Relaxed structures from a DFT study of these cases:
- an O vacancy with added 2 F near the interface of amorphous HfO2 on amorphous InGa3Zn2O8
- an O vacancy near the interface of amorphous HfO2 on amorphous InGa3Zn2O8

They can include metastable forms and reference structures, such as a clean host or a free molecule. Learned potentials proposed many of the starting structures, and made any amorphous part.

A periodic cell (F2Ga30Hf40In10O159Zn20), relaxed in HSE06:
261
Lattice="11 0 0 0 11 0 0 0 25.96" pbc="T T T"
O 6.323 8.402 0.011
Ga 0.87 4.851 0.206
O 0.655 1.334 0.363
Ga 1.835 9.332 0.56
O 4.529 5.754 0.729
O 4.306 10.98 0.659
O 0.596 7.999 0.795
O 3.482 8.459 0.915
Zn 4.773 1.883 0.999
O 10.281 5.827 0.958
In 9.742 2.438 1.086
O 7.72 9.966 1.327
Zn 7.294 0.849 1.712
O 1.848 5.499 1.683
O 7.197 5.855 1.718
Zn 7.105 7.964 1.793
In 9.798 9.817 1.831
O 1.039 10.35 1.914
Ga 1.41 1.282 2.123
O 6.24 2.595 2.139
Zn 5.752 4.558 2.125
Ga 4.526 9.766 2.095
O 3.163 2.015 2.182
Ga 0.522 6.757 2.274
O 9.068 7.786 2.321
O 9.375 0.857 2.447
O 0.599 3.019 2.376
O 8.89 3.7 2.542
Ga 8.91 5.58 2.533
In 3.483 6.768 2.457
Zn 2.643 3.834 2.689
O 5.251 8.068 2.862
O 5.776 0.036 2.99
O 1.72 7.845 3.147
O 4.251 4.903 3.356
O 3.342 10.155 3.444
O 10.603 5.768 3.549
Zn 7.582 2.805 3.64
Zn 4.035 0.988 3.715
Ga 1.513 9.653 3.716
Ga 0.197 4.051 3.888
O 10.333 9.63 3.955
O 1.196 0.736 4.051
O 8.187 6.048 4.273
In 10.109 0.778 4.472
O 1.926 4.275 4.544
In 9.095 7.936 4.474
Ga 6.766 10.624 4.459
Ga 5.501 7.842 4.709
O 7.14 8.864 4.663
O 3.506 6.907 4.845
O 8.026 0.977 4.872
O 10.274 2.926 5.005
O 6.588 3.541 5.069
Ga 3.483 5.067 5.138
O 3.675 1.905 5.307
Ga 7.245 5.153 5.534
O 1.697 9.334 5.578
O 5.904 6.38 5.703
O 5.901 0.216 5.969
In 1.922 1.138 6.046
Ga 2.835 8.041 6.107
Zn 5.053 2.893 6.169
O 4.647 8.665 6.33
O 9.821 7.851 6.401
O 10.852 0.235 6.477
Ga 7.452 1.149 6.715
Zn 0.113 9.236 6.697
Ga 10.444 3.38 6.776
O 4.058 4.526 6.808
O 10.651 5.137 7.135
Ga 4.834 10.337 7.133
O 8.044 5.089 7.203
O 0.988 2.513 7.339
Zn 5.713 7.155 7.425
O 3.134 10.962 7.438
O 9.044 2.284 7.454
Ga 9.196 6.536 7.54
O 6.298 2.304 7.577
O 8.311 10.726 7.63
O 2.147 7.397 7.681
Ga 9.91 0.638 8.015
O 7.5 7.557 8.08
Zn 0.999 5.861 8.193
O 0.601 9.675 8.617
O 5.864 10.227 8.641
In 7.704 3.586 8.714
Ga 4.191 4.666 8.73
Ga 7.557 9.309 8.673
O 4.588 6.649 8.906
Zn 1.768 2.613 9.025
Ga 2.33 10.313 8.963
O 3.733 2.904 9.147
O 10.311 6.822 9.123
Zn 5.353 1.699 9.211
Ga 2.904 7.373 9.438
O 5.994 4.601 9.466
O 2.422 5.444 9.557
O 9.972 0.897 9.803
O 3.514 9.135 9.757
Ga 10.825 8.581 9.907
O 9.034 9.128 9.861
O 1.928 0.754 9.968
O 7.098 2.044 10.114
O 9.178 4.122 10.072
In 6.31 6.477 10.27
O 6.459 8.6 10.432
O 4.646 0.651 10.635
Ga 9.644 5.784 10.564
O 1.406 7.74 10.614
Ga 5.08 9.881 10.561
Ga 8.453 0.993 10.83
O 1.233 3.156 10.795
Zn 0.421 0.262 11
O 8.219 6.736 11.179
In 3.172 1.946 11.329
Ga 1.92 4.848 11.354
Ga 8.091 8.647 11.432
O 0.036 5.332 11.682
O 3.548 3.96 11.771
O 10.965 9.46 11.77
O 7.87 10.536 11.751
Zn 6.964 2.917 11.909
In 10.375 3.189 11.981
O 5.104 6.492 11.983
O 8.657 2.161 12.214
Ga 1.105 7.996 12.473
O 5.109 9.664 12.545
O 10.961 1.15 12.604
Ga 4.683 4.903 12.779
O 2.14 6.187 12.844
O 2.669 0.938 13.044
F 6.107 1.285 13.057
O 6.195 3.977 13.181
Zn 5.734 7.813 13.189
O 7.598 8.476 13.275
Zn 3.463 10.211 13.435
Zn 10.195 10.496 13.38
O 1.031 3.554 13.497
O 10.612 7.39 13.457
Hf 6.837 10.538 13.586
O 9.535 4.42 13.774
Hf 0.257 5.468 13.878
O 2.236 8.545 13.871
Hf 1.155 1.68 14.219
Zn 8.998 7.5 14.546
O 8.626 10.796 14.494
O 4.351 5.123 14.594
Hf 3.214 6.822 14.729
O 0.502 10.725 14.888
O 4.996 7.816 14.961
Hf 6.01 3.786 15.249
F 4.859 2.02 15.334
O 10.286 2.165 15.328
O 3.298 10.329 15.329
O 1.659 5.686 15.387
O 5.973 10.481 15.409
O 7.672 2.567 15.573
O 7.292 5.222 15.726
O 10.131 5.976 15.695
O 2.301 2.03 15.832
Hf 9.178 4.095 15.755
Hf 8.945 1.029 16.084
O 8.015 8.075 16.078
Hf 1.557 9.544 16.051
Hf 6.122 8.742 16.5
Hf 4.217 0.505 16.61
O 2.672 7.702 16.599
O 0.012 8.219 16.772
O 0.03 3.99 17.013
Hf 0.703 6.29 17.078
O 5.477 3.993 17.202
Hf 1.817 3.055 17.413
O 9.751 10.521 17.394
O 2.269 10.579 17.619
O 5.887 1.109 17.735
O 8.531 4.381 17.717
O 5.458 7.155 17.652
O 4.721 9.705 17.741
Hf 9.102 8.558 17.77
O 9.266 1.925 17.941
Hf 6.869 5.56 17.863
O 2.222 4.961 18.045
O 7.318 9.593 18.047
O 3.473 1.955 18.123
Hf 3.663 7.989 18.451
O 0.838 1.839 18.652
O 8.229 6.886 18.678
Hf 5.303 2.821 18.879
Hf 10.043 3.652 18.883
O 10.769 5.768 18.875
O 1.66 7.568 19
Hf 10.095 0.507 19.131
Hf 6.486 10.991 19.371
Hf 2.665 0.486 19.468
O 10.135 8.444 19.548
O 6.158 4.696 19.567
O 3.833 6.439 19.744
O 6.937 2.059 19.871
Hf 1.766 5.66 19.957
O 3.255 9.444 20.029
O 4.634 0.899 20.106
O 0.781 10.719 20.052
O 8.438 10.811 20.141
O 0.754 3.924 20.307
O 8.87 4.536 20.267
Hf 9.455 6.51 20.412
O 9.839 2.096 20.481
O 4.196 3.433 20.495
Hf 0.921 8.768 20.566
O 6.185 9.772 21.026
O 2.315 1.627 21.171
Hf 7.604 3.314 21.301
Hf 4.744 5.305 21.253
O 0.402 6.79 21.274
O 8.091 7.707 21.331
Hf 0.507 2.356 21.552
O 2.644 5.58 21.784
Hf 8.184 9.64 21.838
Hf 4.377 9.042 21.883
O 5.318 7.199 22.029
O 10.344 9.491 21.96
Hf 4.205 2.013 22.053
O 6.633 4.917 22.075
O 2.31 8.423 22.135
O 6.21 2.16 22.527
O 9.139 5.719 22.451
O 4.174 10.953 22.535
O 4.235 3.987 22.946
O 8.67 2.865 22.963
Hf 7.274 6.695 22.955
O 0.439 3.518 23.144
Hf 1.645 6.758 23.106
O 0.448 0.96 23.238
O 7.301 8.707 23.528
O 8.74 10.761 23.518
Hf 10.725 10.165 23.787
Hf 9.624 4.431 23.915
O 3.17 1.711 24.049
O 0.329 8.196 23.969
O 4.317 8.926 24.009
Hf 7.097 2.215 24.418
O 3.125 6.386 24.419
O 0.328 5.796 24.533
O 5.819 5.984 24.483
Hf 3.926 10.856 24.571
O 6.082 0.308 24.671
Hf 1.267 2.216 24.667
O 8.533 6.487 24.725
Hf 4.151 4.507 24.83
O 1.928 10.253 24.948
O 8.04 3.901 25.127
Hf 7.532 9.99 25.166
O 5.419 3.011 25.418
Hf 10.209 7.361 25.416
Hf 4.673 7.469 25.369
O 10.678 3.502 25.538
O 2.336 3.841 25.479
O 9.647 9.413 25.541
Zn 7.207 5.476 25.822
O 8.21 1.256 25.874

A periodic cell (F2Ga30Hf40In10O159Zn20), relaxed in HSE06:
261
Lattice="11 0 0 0 11 0 0 0 25.96" pbc="T T T"
O 6.329 8.391 0.008
Ga 0.878 4.849 0.202
O 0.657 1.328 0.365
Ga 1.834 9.329 0.558
O 4.531 5.749 0.729
O 4.3 10.98 0.658
O 0.605 7.988 0.788
O 3.482 8.456 0.912
Zn 4.768 1.883 0.999
O 10.279 5.825 0.958
In 9.744 2.437 1.087
O 7.715 9.963 1.327
Zn 7.29 0.849 1.707
O 1.845 5.494 1.686
O 7.197 5.854 1.715
Zn 7.106 7.961 1.793
In 9.792 9.817 1.834
O 1.032 10.342 1.917
Ga 1.406 1.276 2.125
O 6.237 2.599 2.134
Zn 5.74 4.563 2.115
Ga 4.519 9.766 2.092
O 3.158 2.011 2.186
Ga 0.517 6.754 2.272
O 9.072 7.788 2.323
O 0.597 3.012 2.377
O 9.37 0.856 2.453
O 8.895 3.7 2.549
Ga 8.91 5.581 2.527
In 3.476 6.769 2.451
Zn 2.639 3.83 2.694
O 5.244 8.071 2.859
O 5.769 0.039 2.985
O 1.712 7.845 3.147
O 4.242 4.909 3.357
O 3.336 10.15 3.446
Zn 7.571 2.811 3.636
O 10.599 5.767 3.552
Zn 4.027 0.983 3.718
Ga 1.506 9.65 3.719
Ga 0.187 4.048 3.88
O 10.319 9.63 3.965
O 1.184 0.728 4.056
O 8.182 6.057 4.263
In 10.097 0.775 4.479
O 1.913 4.275 4.546
In 9.088 7.939 4.482
Ga 6.76 10.628 4.452
Ga 5.481 7.861 4.706
O 7.132 8.869 4.664
O 3.489 6.916 4.849
O 8.014 0.982 4.877
O 10.275 2.925 5.01
O 6.568 3.555 5.057
Ga 3.465 5.077 5.136
O 3.657 1.901 5.307
Ga 7.224 5.169 5.509
O 1.674 9.333 5.583
O 5.898 6.403 5.697
O 5.882 0.214 5.956
In 1.905 1.134 6.051
Ga 2.815 8.043 6.114
Zn 5.026 2.905 6.157
O 4.624 8.678 6.324
O 9.801 7.849 6.423
O 10.827 0.244 6.495
Ga 7.424 1.138 6.714
Zn 0.093 9.245 6.713
Ga 10.454 3.371 6.777
O 4.046 4.543 6.804
Ga 4.81 10.352 7.129
O 8.023 5.112 7.177
O 10.62 5.115 7.212
O 0.992 2.513 7.353
Zn 5.69 7.174 7.415
O 3.106 10.961 7.445
O 9.035 2.305 7.464
O 6.268 2.304 7.552
Ga 9.172 6.545 7.569
O 8.29 10.732 7.636
O 2.12 7.404 7.691
Ga 9.881 0.649 8.037
O 7.472 7.548 8.13
Zn 0.983 5.869 8.225
In 7.652 3.612 8.634
O 0.585 9.68 8.634
O 5.839 10.232 8.628
Ga 4.174 4.686 8.73
Ga 7.53 9.322 8.696
O 4.572 6.684 8.898
Zn 1.784 2.592 9.04
Ga 2.314 10.323 8.98
O 3.732 2.917 9.142
Zn 5.364 1.743 9.245
O 10.268 6.801 9.169
Ga 2.895 7.389 9.444
O 5.966 4.638 9.45
O 2.423 5.453 9.564
O 9.944 0.931 9.821
O 3.494 9.147 9.783
Ga 10.803 8.581 9.919
O 9.024 9.155 9.861
O 1.92 0.756 9.999
O 7.116 2.108 10.071
In 6.33 6.526 10.235
O 8.787 4.249 10.282
O 6.461 8.649 10.432
O 4.644 0.663 10.63
O 1.385 7.732 10.614
Ga 5.066 9.899 10.568
Ga 9.599 5.82 10.651
Ga 8.402 1.056 10.847
O 1.244 3.155 10.813
Zn 0.383 0.256 10.995
O 8.2 6.815 11.243
In 3.196 1.948 11.361
Ga 1.938 4.851 11.355
Ga 8.087 8.711 11.456
Zn 7.36 3.441 11.682
O 0.02 5.284 11.678
O 3.567 3.966 11.772
O 10.942 9.45 11.778
O 7.853 10.585 11.758
O 5.114 6.524 11.954
In 10.459 3.14 12.088
O 8.691 2.2 12.227
Ga 1.102 7.995 12.473
O 0.003 1.112 12.64
O 5.119 9.69 12.551
Ga 4.758 4.904 12.725
O 2.126 6.173 12.833
O 2.705 0.933 13.072
F 6.104 1.356 13.108
O 6.311 4.037 13.104
Zn 5.757 7.835 13.177
O 7.602 8.525 13.294
Zn 10.19 10.483 13.404
O 10.612 7.374 13.455
Zn 3.468 10.186 13.451
O 1.066 3.53 13.551
Hf 6.811 10.629 13.584
O 9.561 4.411 13.78
O 2.26 8.525 13.849
Hf 0.278 5.468 13.893
Hf 1.198 1.639 14.258
O 4.395 5.113 14.541
Zn 8.98 7.522 14.516
O 8.621 10.809 14.502
Hf 3.245 6.804 14.71
O 0.508 10.701 14.91
O 5.009 7.817 14.951
Hf 6.068 3.772 15.176
F 4.87 2.042 15.334
O 10.325 2.153 15.343
O 3.295 10.314 15.346
O 1.695 5.676 15.389
O 5.955 10.5 15.417
O 7.711 2.558 15.567
O 7.332 5.212 15.694
O 10.169 5.962 15.697
Hf 9.209 4.085 15.767
O 2.342 1.983 15.87
Hf 8.978 1.019 16.092
O 8.024 8.058 16.081
Hf 1.566 9.527 16.085
Hf 6.133 8.754 16.488
Hf 4.229 0.518 16.596
O 2.689 7.692 16.594
O 0.022 8.204 16.78
O 0.055 3.981 17.024
Hf 0.729 6.28 17.079
O 5.531 3.982 17.152
Hf 1.836 3.043 17.431
O 9.78 10.514 17.404
O 5.47 7.162 17.636
O 2.269 10.56 17.645
O 5.899 1.112 17.731
O 8.552 4.382 17.713
O 4.736 9.711 17.747
Hf 6.881 5.561 17.825
Hf 9.113 8.549 17.768
O 9.282 1.92 17.952
O 7.335 9.6 18.034
O 3.493 1.954 18.14
O 2.245 4.95 18.054
Hf 3.68 7.992 18.445
O 0.853 1.836 18.667
O 8.244 6.882 18.673
Hf 5.33 2.835 18.852
Hf 10.057 3.648 18.889
O 10.786 5.764 18.875
O 1.674 7.567 18.998
Hf 10.108 0.5 19.144
Hf 6.493 10.991 19.364
Hf 2.688 0.478 19.478
O 6.152 4.72 19.527
O 10.145 8.443 19.549
O 3.846 6.446 19.741
O 6.949 2.066 19.863
Hf 1.779 5.661 19.959
O 3.271 9.439 20.035
O 4.654 0.889 20.112
O 0.795 10.722 20.071
O 8.444 10.812 20.143
O 0.765 3.924 20.311
O 8.875 4.532 20.262
Hf 9.463 6.504 20.406
O 9.848 2.096 20.492
O 4.227 3.426 20.486
Hf 0.931 8.765 20.566
O 6.195 9.763 21.02
O 2.335 1.629 21.174
Hf 4.763 5.301 21.234
Hf 7.632 3.294 21.307
O 0.411 6.787 21.274
O 8.102 7.7 21.33
Hf 0.524 2.351 21.553
O 2.659 5.578 21.781
Hf 8.189 9.634 21.837
Hf 4.39 9.035 21.882
Hf 4.227 2.008 22.044
O 5.332 7.19 22.029
O 10.348 9.488 21.96
O 6.65 4.906 22.054
O 2.319 8.419 22.136
O 9.149 5.706 22.448
O 6.232 2.149 22.528
O 4.188 10.947 22.535
O 4.251 3.979 22.936
Hf 7.282 6.685 22.949
O 8.687 2.853 22.975
O 0.452 3.512 23.147
Hf 1.653 6.754 23.102
O 0.456 0.955 23.238
O 7.306 8.698 23.526
O 8.742 10.754 23.519
Hf 10.729 10.162 23.786
Hf 9.634 4.426 23.918
O 0.334 8.192 23.966
O 4.322 8.92 24.009
O 3.179 1.707 24.05
Hf 7.106 2.209 24.423
O 3.131 6.378 24.417
O 0.335 5.793 24.533
O 5.824 5.974 24.479
Hf 3.93 10.851 24.568
O 6.087 0.302 24.678
Hf 1.276 2.209 24.669
O 8.539 6.48 24.72
Hf 4.158 4.498 24.818
O 1.93 10.251 24.947
O 8.047 3.897 25.13
Hf 7.535 9.979 25.164
O 5.424 3.007 25.417
Hf 10.213 7.358 25.412
Hf 4.677 7.461 25.367
O 10.687 3.499 25.541
O 2.344 3.836 25.479
O 9.65 9.409 25.543
Zn 7.213 5.473 25.819
O 8.219 1.254 25.879

A periodic cell (F2Ga30Hf40In10O159Zn20, charge +1, net moment 1 μB), relaxed in HSE06:
261
Lattice="11 0 0 0 11 0 0 0 25.96" pbc="T T T"
O 6.332 8.365 0.01
Ga 0.881 4.853 0.2
O 0.634 1.326 0.372
Ga 1.826 9.338 0.568
O 4.521 5.751 0.723
O 4.302 10.991 0.66
O 0.628 7.971 0.765
O 10.28 5.835 0.937
O 3.478 8.471 0.908
Zn 4.757 1.897 1.005
In 9.732 2.45 1.108
O 7.695 9.961 1.338
Zn 7.279 0.859 1.742
O 1.841 5.498 1.687
O 7.193 5.878 1.718
Zn 7.091 7.972 1.811
In 9.762 9.839 1.866
O 0.998 10.346 1.925
Ga 1.387 1.297 2.129
Zn 5.724 4.585 2.103
Ga 4.511 9.79 2.103
O 3.139 2.028 2.178
O 6.215 2.624 2.152
Ga 0.513 6.766 2.266
O 9.067 7.794 2.344
O 0.571 3.028 2.382
O 9.325 0.881 2.485
O 8.875 3.73 2.543
In 3.466 6.779 2.454
Ga 8.899 5.608 2.551
Zn 2.633 3.845 2.699
O 5.225 8.096 2.854
O 5.767 0.066 3.012
O 1.706 7.867 3.133
O 4.234 4.926 3.361
O 3.321 10.189 3.447
O 10.594 5.784 3.543
Zn 7.553 2.874 3.647
Zn 4.039 1.024 3.711
Ga 1.494 9.678 3.708
Ga 0.169 4.066 3.889
O 10.262 9.671 3.998
O 1.156 0.773 4.053
O 8.185 6.06 4.304
In 10.074 0.815 4.515
In 9.036 7.97 4.493
Ga 6.742 10.68 4.503
O 1.902 4.277 4.551
Ga 5.449 7.906 4.702
O 7.093 8.911 4.668
O 3.476 6.925 4.846
O 8.016 0.997 4.963
O 10.213 2.976 5.018
O 6.596 3.581 5.107
Ga 3.462 5.078 5.143
O 3.692 1.984 5.278
O 1.582 9.334 5.544
Ga 7.206 5.207 5.566
O 5.898 6.468 5.702
O 5.886 0.259 6.017
In 1.89 1.31 5.994
Ga 2.754 8.078 6.057
Zn 5.061 2.931 6.2
O 4.562 8.734 6.308
O 9.687 7.934 6.452
O 10.8 0.369 6.556
Zn 10.988 9.347 6.641
Ga 7.462 1.151 6.799
Ga 10.385 3.421 6.789
O 4.075 4.577 6.811
Ga 4.718 10.414 7.115
O 10.478 5.185 7.208
O 2.993 0.016 7.322
O 1.029 2.727 7.256
O 7.899 5.201 7.297
Zn 5.617 7.252 7.393
O 6.311 2.345 7.615
O 9.072 2.34 7.614
Ga 9.069 6.632 7.597
O 2.001 7.498 7.622
O 8.292 10.801 7.83
Zn 0.888 5.946 8.126
Ga 9.94 0.634 8.229
O 7.35 7.683 8.227
O 0.34 9.838 8.622
O 5.719 10.43 8.648
In 7.646 3.628 8.745
Ga 4.17 4.718 8.753
Ga 2.144 10.402 8.838
O 4.498 6.721 8.871
Ga 7.405 9.449 8.858
Zn 1.734 2.701 8.966
O 3.729 2.924 9.089
Zn 5.438 1.621 9.229
O 10.122 6.903 9.185
Ga 2.806 7.457 9.34
O 2.297 5.514 9.437
O 5.966 4.7 9.514
O 3.38 9.245 9.57
O 1.858 0.872 9.826
Ga 10.66 8.69 9.942
O 9.966 1.011 10.071
In 6.306 6.686 10.143
O 8.905 9.354 10.116
O 7.154 2.075 10.194
O 8.805 4.169 10.485
O 1.287 7.809 10.49
O 6.391 8.875 10.485
Ga 4.828 9.975 10.613
Ga 9.498 5.866 10.66
O 4.68 0.799 10.766
O 1.166 3.22 10.773
Ga 8.353 0.935 10.981
Zn 0.587 0.401 11.186
In 3.24 2.179 11.164
Ga 1.829 4.985 11.244
O 8.122 6.891 11.19
O 3.538 4.256 11.458
O 10.959 5.374 11.631
Ga 7.92 8.804 11.668
Zn 7.354 3.464 11.777
O 0.062 9.569 11.778
O 5.151 6.703 11.861
In 10.43 3.095 12.078
O 7.709 10.693 12.194
Ga 1.122 8.006 12.362
O 4.566 9.558 12.371
O 2.219 0.837 12.548
O 8.557 2.014 12.521
Ga 4.769 5.074 12.482
O 2.011 6.315 12.742
O 0.126 1.191 13.029
O 6.102 3.968 13.085
Zn 5.623 8.134 13.109
F 3.933 2.57 13.393
O 1.153 3.685 13.443
O 7.546 8.324 13.398
O 10.592 7.48 13.461
Zn 3.275 10.298 13.482
O 9.499 4.285 13.603
Zn 10.632 10.146 13.559
Hf 0.17 5.501 13.785
O 2.177 8.675 13.765
Hf 7.621 0.632 14.051
Hf 2.054 2.053 14.234
O 4.19 5.411 14.266
Zn 8.912 7.533 14.496
Hf 3.042 7.061 14.639
O 9.082 10.582 14.729
O 4.854 7.986 14.902
O 3.299 0.446 15.038
F 5.932 1.945 14.975
Hf 5.113 3.871 15.09
O 0.545 10.419 15.233
O 8.668 2.035 15.266
O 1.537 5.828 15.283
O 6.267 10.543 15.258
Hf 8.725 4.101 15.533
O 6.928 4.918 15.545
O 9.937 5.76 15.531
O 3.163 3.139 15.662
O 0.836 1.884 15.847
Hf 10.141 0.822 16.085
O 7.979 7.789 16.184
Hf 6.173 8.676 16.275
Hf 4.761 0.467 16.387
O 2.575 7.808 16.557
Hf 1.081 9.248 16.676
O 10.697 7.809 16.901
O 10.96 3.891 17
Hf 0.449 5.904 16.983
O 5.305 3.931 17.126
Hf 1.911 2.959 17.283
O 4.707 9.728 17.322
O 5.448 7.188 17.539
O 10.284 10.257 17.538
O 8.414 4.252 17.558
O 6.09 1.178 17.737
Hf 6.733 5.515 17.748
O 3.551 1.734 17.895
O 9.576 1.694 17.863
Hf 8.941 8.406 17.92
O 2.239 10.127 17.946
O 2.089 4.881 17.969
O 7.318 9.618 18.009
Hf 3.628 8.089 18.399
O 1.087 1.669 18.686
O 8.123 6.754 18.737
Hf 9.989 3.566 18.82
Hf 5.306 2.794 18.856
O 10.695 5.705 18.898
O 1.647 7.655 19.085
Hf 10.259 0.41 19.28
Hf 6.628 0.06 19.415
Hf 2.762 0.457 19.419
O 6.051 4.728 19.425
O 3.778 6.4 19.592
O 10.035 8.354 19.642
O 7.017 2.114 19.886
Hf 1.735 5.676 19.884
O 4.736 0.949 20.043
O 3.682 9.427 19.975
O 0.743 3.897 20.239
O 8.794 4.436 20.155
O 0.899 10.653 20.218
O 8.533 10.778 20.162
O 4.183 3.411 20.447
Hf 9.4 6.381 20.45
O 9.938 2.05 20.459
Hf 0.798 8.696 20.67
Hf 4.696 5.315 21.143
O 6.289 9.832 21.058
O 2.393 1.596 21.174
O 0.347 6.703 21.317
Hf 7.635 3.303 21.395
O 8.11 7.652 21.383
Hf 0.608 2.372 21.53
O 2.638 5.578 21.703
Hf 4.46 9.052 21.855
Hf 8.198 9.596 21.899
O 6.572 4.9 21.981
O 5.319 7.178 21.972
O 10.324 9.474 22.018
Hf 4.228 2.022 22.06
O 2.341 8.395 22.05
O 9.04 5.529 22.39
O 4.229 10.96 22.531
O 6.234 2.158 22.551
O 4.216 3.984 22.908
Hf 7.228 6.64 22.946
O 8.7 2.794 23.022
O 0.472 3.506 23.139
Hf 1.679 6.74 23.085
O 0.454 0.954 23.241
O 7.274 8.669 23.539
O 8.737 10.735 23.561
Hf 10.746 10.175 23.839
Hf 9.637 4.399 23.944
O 3.181 1.706 24.046
O 0.38 8.199 23.961
O 4.3 8.913 24.016
O 3.146 6.361 24.389
Hf 7.106 2.187 24.458
O 0.34 5.784 24.501
O 5.824 5.964 24.475
Hf 3.935 10.845 24.565
O 6.088 0.285 24.689
Hf 1.276 2.2 24.674
O 8.573 6.452 24.66
Hf 4.157 4.487 24.801
O 1.914 10.274 24.959
O 8.037 3.896 25.141
Hf 7.526 9.959 25.184
O 5.418 2.999 25.413
Hf 10.233 7.352 25.395
Hf 4.665 7.462 25.377
O 10.691 3.494 25.549
O 2.342 3.837 25.473
O 9.654 9.392 25.563
Zn 7.237 5.497 25.822
O 8.213 1.253 25.913
